Relaxed structures from a DFT study of gaseous GaMe(AsH3); name: (arsine)(methyl)gallium

They can include metastable forms and fragments. An ion may have rearranged or come apart. Learned potentials proposed many of the starting structures.

The neutral form of GaMe(AsH3) (1 As, 1 C, 1 Ga and 6 H atoms, singlet), relaxed in ωB97X-D3(BJ):
9
pbc="F F F"
Ga -0.027 -0.514 -2.114
C 1.468 -0.024 -0.791
H 1.602 -0.784 -0.011
H 2.416 0.056 -1.336
H 1.3 0.938 -0.29
As -1.565 -0.118 0.583
H -1.422 1.338 0.966
H -0.831 -0.627 1.803
H -2.943 -0.266 1.19

The cation of GaMe(AsH3) (1 As, 1 C, 1 Ga and 6 H atoms, charge +1, doublet), relaxed in ωB97X-D3(BJ):
9
pbc="F F F"
Ga 0.004 -0.953 -0.981
C 1.704 0.05 -1.005
H 2.183 -0.082 -0.031
H 2.351 -0.319 -1.799
H 1.467 1.105 -1.165
As -1.591 -0.08 0.902
H -1.206 1.052 1.804
H -1.987 -1.139 1.881
H -2.925 0.366 0.394

The anion of GaMe(AsH3) (1 As, 1 C, 1 Ga and 6 H atoms, charge -1, doublet), relaxed in ωB97X-D3(BJ):
9
pbc="F F F"
Ga 1.148 0.103 1.428
C 1.667 0.128 -0.613
H 1.731 -0.876 -1.049
H 0.984 0.727 -1.232
H 2.667 0.579 -0.688
As -1.439 -0.326 0.66
H -1.807 0.798 -0.299
H -2.38 0.105 1.769
H -2.569 -1.238 0.025
